Relaxed structures from a DFT study of MoF6 adsorbed on bare Cu2O(111)

They can include metastable forms and reference structures, such as a clean host or a free molecule. Learned potentials proposed many of the starting structures, and made any amorphous part.

A slab (Cu64F6MoO32), relaxed in r2SCAN+rVV10 with the first 48 atoms held:
103
Lattice="11.9648 0 0 -5.9824 10.3618 0 0 0 30" pbc="T T F"
O 3.5 1.739 5
O 9.482 1.739 5
O 0.509 6.92 5
O 6.491 6.92 5
Cu -1.04 2.603 5.627
Cu 4.942 2.603 5.627
Cu -4.031 7.784 5.627
Cu 1.951 7.784 5.627
Cu 3.378 0.077 5.687
Cu 9.361 0.077 5.687
Cu 2.124 2.662 5.716
Cu 8.107 2.662 5.716
Cu 0.387 5.258 5.687
Cu 6.369 5.258 5.687
Cu -0.867 7.843 5.716
Cu 5.116 7.843 5.716
O 0.505 3.472 6.111
O 6.487 3.472 6.111
O -2.486 8.653 6.111
O 3.496 8.653 6.111
Cu -2.011 4.684 6.224
Cu 3.971 4.684 6.224
Cu -5.002 9.865 6.224
Cu 0.98 9.865 6.224
O -0.15 0.395 7.472
O 5.833 0.395 7.472
O -3.141 5.576 7.472
O 2.841 5.576 7.472
Cu 0.05 3.676 7.914
Cu 6.032 3.676 7.914
Cu -2.941 8.857 7.914
Cu 3.041 8.857 7.914
Cu 1.334 1.229 8.211
Cu 4.325 1.218 8.158
Cu 7.316 1.229 8.211
Cu 10.307 1.218 8.158
Cu -1.658 6.41 8.211
Cu 1.334 6.399 8.158
Cu 4.325 6.41 8.211
Cu 7.316 6.399 8.158
Cu 2.772 3.872 8.253
Cu 8.754 3.872 8.253
Cu -0.219 9.053 8.253
Cu 5.763 9.053 8.253
O 2.842 2.11 8.836
O 8.824 2.11 8.836
O -0.149 7.291 8.836
O 5.833 7.291 8.836
O 5.693 3.841 9.739
O -3.29 8.922 9.732
O 2.684 9.152 9.718
O -0.159 3.769 9.752
Cu 7.272 4.657 10.297
Cu 1.283 4.776 10.347
Cu 5.659 2.13 10.446
Cu 4.236 4.793 10.373
Cu -3.18 7.197 10.406
Cu 1.17 9.956 10.43
Cu -0.181 2.061 10.469
Cu -1.648 4.606 10.465
Cu 2.711 7.456 10.455
Cu -4.75 9.783 10.486
Cu -1.813 9.783 10.458
Cu 4.206 9.923 10.459
Cu 8.714 2.307 10.648
Cu 2.787 1.875 10.661
Cu -0.193 7.163 10.665
Cu 5.613 7.22 10.661
O 8.796 5.462 11.038
O 2.756 5.714 11.015
O 5.618 0.393 11.102
O 11.729 0.337 11.158
Cu 8.628 0.473 12.347
O 2.789 1.614 12.494
O 8.597 2.386 12.473
Cu 2.641 4.595 12.536
O -0.143 7.039 12.499
O 5.323 7.181 12.492
Cu 7.729 5.503 12.608
Cu 3.91 8.362 12.665
Cu -1.654 2.971 12.821
Cu 0.03 5.225 12.832
Cu -1.807 7.796 12.775
Cu 1.203 8.251 12.785
Cu -3.291 10.17 12.804
Cu 6.012 0.346 12.892
Cu 11.175 0.306 12.915
Cu 1.319 2.622 12.94
Cu 7.01 7.838 12.853
Cu 4.164 2.733 12.99
Cu 6.992 3.137 12.966
Cu 5.346 5.404 13.004
O -3.366 8.469 13.378
O -0.092 3.556 13.505
O 2.545 9.317 13.53
O 5.459 3.75 13.696
F 10.489 0.036 14.611
F 6.6 0.173 14.632
F 8.626 1.415 15.22
Mo 2.521 9.929 15.357
F 1.494 8.357 15.483
F 3.746 9.014 16.358
F 1.678 10.329 16.945

A slab (Cu64F6MoO32), relaxed in r2SCAN+rVV10 with the first 48 atoms held:
103
Lattice="11.9648 0 0 -5.9824 10.3618 0 0 0 30" pbc="T T F"
O 3.5 1.739 5
O 9.482 1.739 5
O 0.509 6.92 5
O 6.491 6.92 5
Cu -1.04 2.603 5.627
Cu 4.942 2.603 5.627
Cu -4.031 7.784 5.627
Cu 1.951 7.784 5.627
Cu 3.378 0.077 5.687
Cu 9.361 0.077 5.687
Cu 2.124 2.662 5.716
Cu 8.107 2.662 5.716
Cu 0.387 5.258 5.687
Cu 6.369 5.258 5.687
Cu -0.867 7.843 5.716
Cu 5.116 7.843 5.716
O 0.505 3.472 6.111
O 6.487 3.472 6.111
O -2.486 8.653 6.111
O 3.496 8.653 6.111
Cu -2.011 4.684 6.224
Cu 3.971 4.684 6.224
Cu -5.002 9.865 6.224
Cu 0.98 9.865 6.224
O -0.15 0.395 7.472
O 5.833 0.395 7.472
O -3.141 5.576 7.472
O 2.841 5.576 7.472
Cu 0.05 3.676 7.914
Cu 6.032 3.676 7.914
Cu -2.941 8.857 7.914
Cu 3.041 8.857 7.914
Cu 1.334 1.229 8.211
Cu 4.325 1.218 8.158
Cu 7.316 1.229 8.211
Cu 10.307 1.218 8.158
Cu -1.658 6.41 8.211
Cu 1.334 6.399 8.158
Cu 4.325 6.41 8.211
Cu 7.316 6.399 8.158
Cu 2.772 3.872 8.253
Cu 8.754 3.872 8.253
Cu -0.219 9.053 8.253
Cu 5.763 9.053 8.253
O 2.842 2.11 8.836
O 8.824 2.11 8.836
O -0.149 7.291 8.836
O 5.833 7.291 8.836
O 5.699 3.903 9.73
O -3.267 8.927 9.741
O 2.685 9.085 9.721
O -0.181 3.682 9.75
Cu 1.265 4.728 10.273
Cu 7.295 4.673 10.298
Cu -1.779 9.915 10.266
Cu 5.678 2.194 10.446
Cu -1.664 4.533 10.44
Cu 4.222 4.805 10.387
Cu -3.17 7.195 10.393
Cu 2.695 7.377 10.441
Cu 4.221 9.852 10.427
Cu 1.21 9.995 10.382
Cu -0.19 1.968 10.459
Cu -4.741 9.754 10.496
Cu 2.802 1.828 10.663
Cu 8.621 2.18 10.659
Cu -0.204 7.01 10.661
Cu 5.628 7.298 10.662
O 5.665 0.452 11.032
O -3.131 5.46 11.035
O 2.712 5.641 11.053
O 11.723 0.258 11.181
Cu 2.427 4.355 12.418
Cu -0.621 9.554 12.419
O 2.865 1.428 12.479
O 8.437 2.283 12.492
O -0.161 6.635 12.486
O 5.403 7.346 12.495
Cu 7.772 5.52 12.602
Cu 8.384 0.45 12.763
Cu 10.189 2.772 12.823
Cu 1.12 7.919 12.818
Cu 3.872 8.327 12.779
Cu 11.008 0.326 12.906
Cu 4.14 2.701 12.874
Cu 6.883 3.196 12.873
Cu -0.034 4.843 12.886
Cu 5.381 5.555 12.935
Cu 7.13 7.848 12.935
Cu -3.047 9.987 12.91
Cu 1.328 2.325 12.992
Cu -1.722 7.496 12.953
O 2.348 9.108 13.349
O -0.162 3.169 13.531
O 5.341 3.862 13.535
O -3.204 8.302 13.55
F 1.395 0.452 14.693
F 10.712 0.379 14.803
F 6.085 8.582 15.093
Mo -5.802 10.196 16.035
F 0.146 1.544 16.685
F -4.435 9.676 17.142
F 4.896 9.554 17.208

A slab (Cu64F6MoO32), relaxed in r2SCAN+rVV10 with the first 48 atoms held:
103
Lattice="11.9648 0 0 -5.9824 10.3618 0 0 0 30" pbc="T T F"
O 3.5 1.739 5
O 9.482 1.739 5
O 0.509 6.92 5
O 6.491 6.92 5
Cu -1.04 2.603 5.627
Cu 4.942 2.603 5.627
Cu -4.031 7.784 5.627
Cu 1.951 7.784 5.627
Cu 3.378 0.077 5.687
Cu 9.361 0.077 5.687
Cu 2.124 2.662 5.716
Cu 8.107 2.662 5.716
Cu 0.387 5.258 5.687
Cu 6.369 5.258 5.687
Cu -0.867 7.843 5.716
Cu 5.116 7.843 5.716
O 0.505 3.472 6.111
O 6.487 3.472 6.111
O -2.486 8.653 6.111
O 3.496 8.653 6.111
Cu -2.011 4.684 6.224
Cu 3.971 4.684 6.224
Cu -5.002 9.865 6.224
Cu 0.98 9.865 6.224
O -0.15 0.395 7.472
O 5.833 0.395 7.472
O -3.141 5.576 7.472
O 2.841 5.576 7.472
Cu 0.05 3.676 7.914
Cu 6.032 3.676 7.914
Cu -2.941 8.857 7.914
Cu 3.041 8.857 7.914
Cu 1.334 1.229 8.211
Cu 4.325 1.218 8.158
Cu 7.316 1.229 8.211
Cu 10.307 1.218 8.158
Cu -1.658 6.41 8.211
Cu 1.334 6.399 8.158
Cu 4.325 6.41 8.211
Cu 7.316 6.399 8.158
Cu 2.772 3.872 8.253
Cu 8.754 3.872 8.253
Cu -0.219 9.053 8.253
Cu 5.763 9.053 8.253
O 2.842 2.11 8.836
O 8.824 2.11 8.836
O -0.149 7.291 8.836
O 5.833 7.291 8.836
O -0.268 3.782 9.745
O 5.758 3.803 9.75
O -3.24 9.153 9.72
O 2.741 8.927 9.758
Cu -1.734 4.727 10.375
Cu 7.254 4.724 10.354
Cu 2.749 7.188 10.438
Cu -3.223 7.425 10.403
Cu 1.262 9.838 10.441
Cu 4.231 9.825 10.438
Cu -0.264 2.1 10.528
Cu 5.77 2.115 10.515
Cu 1.23 4.609 10.461
Cu 4.269 4.631 10.481
Cu -4.743 9.936 10.475
Cu -1.728 9.946 10.457
Cu -0.37 7.148 10.639
Cu 5.906 7.118 10.648
Cu 8.779 2.027 10.653
Cu 2.8 2.252 10.658
O -3.225 5.665 10.95
O 2.739 5.454 11.133
O 5.776 0.383 11.164
O 11.681 0.367 11.177
O 8.745 1.85 12.473
O 2.74 2.403 12.48
O 5.98 7.015 12.47
O -0.539 7.073 12.458
Cu 8.733 0.021 12.608
Cu 8.69 4.767 12.625
Cu 1.139 7.838 12.626
Cu 4.308 7.805 12.6
Cu 2.72 0.597 12.747
Cu -4.638 8.225 12.756
Cu -1.909 8.242 12.767
Cu 1.119 3.138 12.906
Cu 4.373 3.103 12.923
Cu 0.149 10.214 12.896
Cu 5.352 10.155 12.897
Cu 7.289 2.799 13.037
Cu 10.184 2.836 13.018
Cu -0.567 5.316 12.971
Cu 6.064 5.26 12.983
Cu 2.701 5.782 12.95
O 2.736 8.629 13.238
O -3.284 9.268 13.284
O 5.882 3.641 13.726
O -0.383 3.696 13.706
F 0.758 9.514 14.497
F 4.725 9.477 14.496
F 2.695 6.549 14.634
Mo 2.732 8.69 15.193
F 8.733 0.09 15.762
F 1.476 8.03 16.348
F 3.979 7.993 16.336

A slab (Cu64F6MoO32), relaxed in r2SCAN+rVV10 with the first 48 atoms held:
103
Lattice="11.9648 0 0 -5.9824 10.3618 0 0 0 30" pbc="T T F"
O 3.5 1.739 5
O 9.482 1.739 5
O 0.509 6.92 5
O 6.491 6.92 5
Cu -1.04 2.603 5.627
Cu 4.942 2.603 5.627
Cu -4.031 7.784 5.627
Cu 1.951 7.784 5.627
Cu 3.378 0.077 5.687
Cu 9.361 0.077 5.687
Cu 2.124 2.662 5.716
Cu 8.107 2.662 5.716
Cu 0.387 5.258 5.687
Cu 6.369 5.258 5.687
Cu -0.867 7.843 5.716
Cu 5.116 7.843 5.716
O 0.505 3.472 6.111
O 6.487 3.472 6.111
O -2.486 8.653 6.111
O 3.496 8.653 6.111
Cu -2.011 4.684 6.224
Cu 3.971 4.684 6.224
Cu -5.002 9.865 6.224
Cu 0.98 9.865 6.224
O -0.15 0.395 7.472
O 5.833 0.395 7.472
O -3.141 5.576 7.472
O 2.841 5.576 7.472
Cu 0.05 3.676 7.914
Cu 6.032 3.676 7.914
Cu -2.941 8.857 7.914
Cu 3.041 8.857 7.914
Cu 1.334 1.229 8.211
Cu 4.325 1.218 8.158
Cu 7.316 1.229 8.211
Cu 10.307 1.218 8.158
Cu -1.658 6.41 8.211
Cu 1.334 6.399 8.158
Cu 4.325 6.41 8.211
Cu 7.316 6.399 8.158
Cu 2.772 3.872 8.253
Cu 8.754 3.872 8.253
Cu -0.219 9.053 8.253
Cu 5.763 9.053 8.253
O 2.842 2.11 8.836
O 8.824 2.11 8.836
O -0.149 7.291 8.836
O 5.833 7.291 8.836
O -0.186 3.676 9.748
O 5.703 3.901 9.731
O -3.274 8.93 9.739
O 2.688 9.086 9.719
Cu 1.256 4.728 10.269
Cu 7.3 4.667 10.302
Cu -1.78 9.912 10.259
Cu 5.684 2.191 10.449
Cu -1.668 4.528 10.438
Cu 4.225 4.804 10.386
Cu -3.171 7.198 10.392
Cu 2.697 7.373 10.432
Cu 4.222 9.849 10.437
Cu 1.211 9.991 10.378
Cu -0.197 1.967 10.471
Cu -4.742 9.767 10.497
Cu 2.821 1.815 10.664
Cu 8.633 2.208 10.659
Cu -0.227 6.997 10.658
Cu 5.628 7.293 10.663
O 5.667 0.445 11.023
O -3.13 5.463 11.033
O 2.708 5.639 11.041
O 11.721 0.258 11.192
Cu 2.446 4.331 12.392
Cu -0.648 9.56 12.422
O 2.917 1.412 12.475
O 8.468 2.301 12.492
O -0.189 6.627 12.482
O 5.377 7.344 12.492
Cu 7.768 5.548 12.598
Cu 8.379 0.467 12.743
Cu 3.845 8.33 12.749
Cu 10.225 2.773 12.821
Cu 1.088 7.915 12.791
Cu 11.022 0.302 12.914
Cu 4.177 2.697 12.872
Cu 6.913 3.207 12.881
Cu -0.021 4.841 12.878
Cu 5.379 5.557 12.941
Cu -3.049 9.974 12.93
Cu 1.384 2.312 13.011
Cu -1.749 7.49 12.954
Cu 7.095 7.848 12.959
O 2.313 9.114 13.29
O -0.117 3.164 13.509
O 5.368 3.864 13.538
O -3.231 8.287 13.556
F 1.272 0.457 14.503
F 10.592 0.347 14.763
F 6.085 8.607 15.104
Mo -5.841 10.252 16.01
F 0.106 1.653 16.485
F -4.384 9.902 17.09
F 4.947 9.534 17.235
